Relaxed surfaces of ZnTe2 (Pa-3)

Miller indices refer to the conventional cell with roughly a = 6.8 Å. A slab's termination, or an adsorbate's site, needn't be the most stable one. Unless it was free, the lattice is the bulk crystal's, which may come from another functional.

A (100) slab (16 Te and 8 Zn atoms), relaxed in r2SCAN+rVV10 with the first 12 atoms held:
24
Lattice="6.8364 0 0 0 6.8364 0 0 0 26.1049" pbc="T T F"
Te 2.623 0.795 10.548
Te 0.795 4.213 10.548
Zn 0 0 11.343
Zn 3.418 3.418 11.343
Te 6.041 2.623 12.139
Te 4.213 6.041 12.139
Te 2.623 2.623 13.966
Te 0.795 6.041 13.966
Zn 3.418 0 14.762
Zn 0 3.418 14.762
Te 6.041 0.795 15.557
Te 4.213 4.213 15.557
Te 2.708 2.421 6.998
Te 0.71 5.839 6.998
Zn 0.396 3.211 8.119
Zn 3.022 6.629 8.119
Te 6.049 0.727 8.571
Te 4.206 4.145 8.571
Te 2.631 0.727 17.534
Te 0.787 4.145 17.534
Zn 3.814 3.211 17.986
Zn 6.44 6.629 17.986
Te 6.126 2.421 19.107
Te 4.128 5.839 19.107

A (210) slab (32 Te and 16 Zn atoms), relaxed in r2SCAN+rVV10 with the first 14 atoms held:
48
Lattice="6.8364 0 0 0 15.2866 0 0 0 27.2005" pbc="T T F"
Zn 0 1.529 12.072
Zn 3.418 9.172 12.072
Te 4.213 1.173 13.138
Te 6.041 8.816 13.138
Te 4.213 5.048 13.245
Te 6.041 12.691 13.245
Zn 0 6.115 13.6
Zn 3.418 13.758 13.6
Te 2.623 7.181 13.956
Te 0.795 14.825 13.956
Te 0.795 3.413 14.062
Te 2.623 11.056 14.062
Zn 3.418 3.057 15.129
Zn 0 10.701 15.129
Te 4.411 1.769 7.078
Te 2.598 3.881 7.38
Te 2.252 7.708 7.737
Te 0.969 15.209 7.853
Zn 0.38 2.463 7.984
Zn 3.444 0.239 9.133
Zn 0.18 7.468 9.349
Te 4.176 7.173 9.702
Zn 3.352 4.563 9.88
Te 6.051 14.749 9.95
Te 6.016 3.437 10.129
Te 4.226 11.048 10.087
Zn 6.681 12.186 10.732
Te 2.63 13.168 10.838
Te 2.632 1.955 11.016
Te 0.848 5.476 10.96
Te 0.791 9.518 10.98
Te 6.051 2.631 16.184
Te 4.209 10.354 16.22
Te 4.266 14.397 16.241
Te 6.048 6.705 16.363
Zn 3.263 7.687 16.468
Te 2.598 1.149 17.071
Te 0.808 8.824 17.113
Zn 6.771 0.023 17.321
Te 2.633 5.123 17.251
Te 0.758 12.7 17.499
Zn 3.598 12.404 17.851
Zn 0.026 4.347 18.067
Zn 3.798 2.123 19.217
Te 4.387 4.663 19.348
Te 5.67 12.165 19.463
Te 6.016 0.705 19.82
Te 0.992 2.816 20.123

A (201) slab (32 Te and 16 Zn atoms), relaxed in r2SCAN+rVV10 with the first 17 atoms held:
48
Lattice="6.8364 0 0 0 15.2866 0 0 0 26.383" pbc="T T F"
Te 2.623 13.402 11.005
Te 6.041 11.056 11.61
Te 0.795 7.181 11.716
Zn 3.418 6.115 12.072
Zn 0 13.758 12.072
Te 6.041 5.048 12.427
Te 0.795 1.173 12.533
Te 4.213 14.114 13.138
Te 2.623 10.239 13.245
Zn 3.418 1.529 13.6
Zn 0 9.172 13.6
Te 4.213 8.105 13.956
Te 2.623 4.23 14.062
Te 6.041 1.884 14.667
Te 0.795 13.296 14.773
Zn 0 4.586 15.129
Zn 3.418 12.229 15.129
Te 2.562 13.512 7.051
Te 4.391 11.465 7.513
Te 2.529 7.537 7.794
Te 6.222 4.902 7.995
Zn 0.256 12.511 8.113
Zn 3.795 5.389 8.441
Te 0.674 1.254 8.513
Zn 0.139 7.131 9.145
Zn 2.945 15.27 9.175
Te 5.969 14.459 9.435
Te 0.857 10.362 9.487
Te 4.253 8.153 9.902
Zn 6.524 3.274 10.127
Zn 3.686 10.955 10.06
Te 2.51 4.138 10.284
Te 4.169 1.991 10.724
Te 5.967 11.204 15.368
Te 0.814 7.287 15.618
Te 2.675 0.847 16.232
Te 4.209 5.039 16.201
Zn 3.962 7.842 16.585
Zn 0.175 0.281 16.848
Te 2.68 10.021 17.319
Zn 3.402 2.917 17.625
Te 3.542 13.729 17.745
Te 6.25 8.008 17.88
Zn 6.708 10.875 17.87
Te 0.86 4.009 17.969
Te 5.873 2.007 18.626
Te 0.893 13.408 18.625
Te 4.329 11.156 19.222

A (211) slab (32 Te and 16 Zn atoms), relaxed in r2SCAN+rVV10 with the first 22 atoms held:
48
Lattice="9.6681 0 0 0 11.8409 0 0 0 26.9161" pbc="T T F"
Te 4.834 1.514 11.219
Zn 2.417 0 11.316
Zn 7.251 0 11.316
Te 7.251 4.543 11.316
Te 7.251 7.298 11.316
Te 0 10.327 11.413
Te 1.292 6.38 11.966
Te 3.709 9.408 12.063
Zn 0 3.947 12.712
Zn 4.834 3.947 12.712
Te 5.959 10.327 13.361
Te 8.376 1.514 13.458
Te 0 9.408 14.01
Te 2.417 0.596 14.107
Te 2.417 3.351 14.107
Zn 2.417 7.894 14.107
Zn 7.251 7.894 14.107
Te 4.834 6.38 14.204
Te 6.127 2.433 14.757
Te 8.544 5.461 14.854
Zn 0 0 15.503
Zn 4.834 0 15.503
Te 8.406 8.991 7.906
Zn 0.011 11.191 8.357
Te 2.562 8.339 8.47
Te 2.57 11.102 8.51
Te 6.18 10.108 9.103
Te 8.487 1.447 9.281
Zn 0.301 8.082 10.019
Zn 4.765 7.928 10.155
Te 1.125 2.375 10.495
Te 3.567 5.437 10.671
Te 1.066 6.459 16.247
Te 3.375 9.529 16.226
Zn 2.671 4.347 16.54
Te 7.23 11.308 16.664
Zn 7.186 3.617 16.859
Te 4.995 5.653 16.863
Te 7.444 8.56 16.941
Te 9.623 2.497 17.241
Te 3.686 2.039 17.757
Te 1.198 10.576 17.881
Zn 5.161 9.028 18.025
Zn 3.288 11.607 18.908
Te 5.949 2.793 19.128
Zn 6.932 0.326 19.174
Te 9.466 1.003 19.576
Te 5.172 10.462 20.201

A (302) slab (48 Te and 24 Zn atoms), relaxed in r2SCAN+rVV10 with the first 24 atoms held:
72
Lattice="6.8364 0 0 0 24.6488 0 0 0 24.9089" pbc="T T F"
Zn 0 6.636 10.922
Zn 3.418 18.961 10.922
Te 2.623 2.999 11.65
Te 0.795 15.323 11.65
Te 0.795 9.26 11.715
Te 2.623 21.584 11.715
Zn 0 1.896 11.87
Zn 3.418 14.22 11.87
Te 4.213 6.857 12.025
Te 6.041 19.181 12.025
Te 4.213 0.793 12.091
Te 6.041 13.118 12.091
Zn 3.418 9.48 12.818
Zn 0 21.805 12.818
Te 0.795 5.843 13.546
Te 2.623 18.167 13.546
Te 2.623 12.104 13.612
Te 0.795 24.428 13.612
Zn 3.418 4.74 13.766
Zn 0 17.065 13.766
Te 6.041 9.701 13.921
Te 4.213 22.025 13.921
Te 6.041 3.637 13.987
Te 4.213 15.962 13.987
Te 4.024 1.048 7.538
Te 6.23 13.372 7.538
Te 0.934 9.361 7.571
Te 2.484 21.685 7.571
Te 0.867 3.729 7.811
Te 2.551 16.053 7.811
Zn 6.415 1.514 8.212
Te 5.901 7.414 8.246
Zn 3.839 13.838 8.212
Te 4.353 19.738 8.246
Zn 3.266 8.508 8.714
Zn 0.152 20.832 8.714
Zn 3.17 2.985 9.074
Zn 6.783 11.311 9.12
Zn 0.248 15.309 9.074
Zn 3.471 23.635 9.12
Te 0.916 0.049 9.85
Te 2.608 6.257 9.873
Te 2.502 12.373 9.85
Te 0.811 18.581 9.873
Te 5.978 3.986 9.986
Te 4.277 16.31 9.986
Te 4.369 10.369 10.187
Te 5.886 22.694 10.187
Zn 0.155 12.069 15.089
Zn 3.263 24.393 15.089
Te 2.7 8.561 15.327
Te 0.718 20.886 15.327
Te 2.665 2.485 15.663
Te 0.753 14.809 15.663
Te 6.013 0.291 15.805
Zn 0.187 7.932 15.835
Te 4.242 12.616 15.805
Zn 3.231 20.256 15.835
Zn 0.133 3.556 16.445
Zn 3.285 15.881 16.445
Te 3.681 6.058 16.524
Te 6.574 18.382 16.524
Zn 3.527 10.386 16.97
Zn 6.727 22.71 16.97
Te 1.076 5.798 17.529
Te 2.342 18.123 17.529
Te 0.897 11.343 17.621
Te 2.522 23.667 17.621
Te 4.445 3.276 17.657
Te 5.81 15.6 17.657
Te 5.867 9.286 17.924
Te 4.388 21.611 17.924

A (221) slab (40 Te and 20 Zn atoms), relaxed in r2SCAN+rVV10 with the first 22 atoms held:
60
Lattice="9.6681 0 0 4.834 14.5021 0 0 0 25.5748" pbc="T T F"
Zn 4.834 11.279 10.813
Zn 9.668 11.279 10.813
Te 9.668 8.432 10.999
Te 10.961 4.778 11.078
Te 7.251 2.904 11.608
Te 13.378 13.752 11.688
Zn 2.417 7.251 11.953
Zn 7.251 7.251 11.953
Te 1.125 0.75 12.218
Te 7.251 11.598 12.297
Te 3.542 9.724 12.827
Te 4.834 6.071 12.906
Zn 4.834 3.223 13.092
Zn 9.668 3.223 13.092
Te 4.834 0.375 13.278
Te 10.961 11.223 13.357
Te 7.251 9.349 13.887
Te 8.544 5.696 13.966
Zn 7.251 13.696 14.231
Zn 12.085 13.696 14.231
Te 10.793 7.195 14.496
Te 2.417 3.542 14.576
Te 4.747 3.347 6.676
Te 9.63 6.88 7.157
Te 4.034 0.767 7.31
Te 12.59 12.976 7.636
Te 9.263 2.14 8.011
Te 8.6 11.366 8.339
Zn 1.615 0.627 8.445
Te 5.921 12.474 8.428
Zn 8.308 8.695 8.539
Zn 11.181 8.271 8.718
Zn 9.517 4.713 8.795
Zn 4.753 4.453 8.989
Te 12.034 10.875 9.309
Te 3.768 7.012 9.42
Zn 7.68 0.581 9.471
Te 5.942 8.719 9.847
Te 5.034 0.307 9.916
Te 7.155 5.125 10.03
Te 3.411 2.948 10.653
Te 8.229 1.728 14.827
Zn 4.877 9.328 15.408
Te 4.599 12.702 15.473
Te 5.012 6.637 15.647
Zn 9.956 9.589 15.645
Te 6.096 3.234 15.671
Zn 5.055 0.853 15.994
Te 2.359 1.313 16.201
Te 8.482 11.953 16.212
Zn 11.248 5.514 16.536
Zn 7.678 6.078 16.463
Te 12.363 9.747 17.001
Zn 9.493 1.931 17.119
Te 6.572 10.316 17.536
Te 10.791 13.408 17.456
Te 8.57 8.321 17.723
Te 9.308 4.393 17.928
Te 13.735 13.932 17.912
Te 11.963 7.36 18.315

A (110) slab (24 Te and 12 Zn atoms), relaxed in r2SCAN+rVV10 with the first 18 atoms held:
36
Lattice="6.8364 0 0 0 9.6681 0 0 0 29.8867" pbc="T T F"
Zn 0 0 11.964
Te 4.213 3.709 11.964
Zn 0 4.834 11.964
Te 2.623 5.959 11.964
Te 4.213 0 13.089
Te 0.795 2.417 13.257
Zn 3.418 2.417 14.381
Te 6.041 6.127 14.381
Zn 3.418 7.251 14.381
Te 0.795 8.376 14.381
Te 6.041 2.417 15.506
Te 2.623 4.834 15.674
Zn 0 0 16.798
Te 2.623 1.125 16.798
Zn 0 4.834 16.798
Te 4.213 8.544 16.798
Te 4.213 4.834 17.923
Te 0.795 7.251 18.091
Te 4.38 8.985 6.845
Te 2.736 1.521 7.187
Zn 0.627 0.124 7.923
Te 1.058 7.265 8.316
Zn 3.721 7.987 9.171
Te 0.682 3.724 9.515
Te 6.04 1.409 9.66
Zn 2.986 2.386 9.838
Te 6.034 7.26 10.429
Te 2.587 9.648 10.907
Zn 3.256 2.365 19.031
Te 5.988 1.477 19.11
Te 0.861 3.624 19.309
Zn 3.609 7.835 19.267
Te 6.011 7.13 20.351
Te 2.598 0.156 20.794
Zn 6.365 9.589 21.183
Te 4.425 0.237 22.878
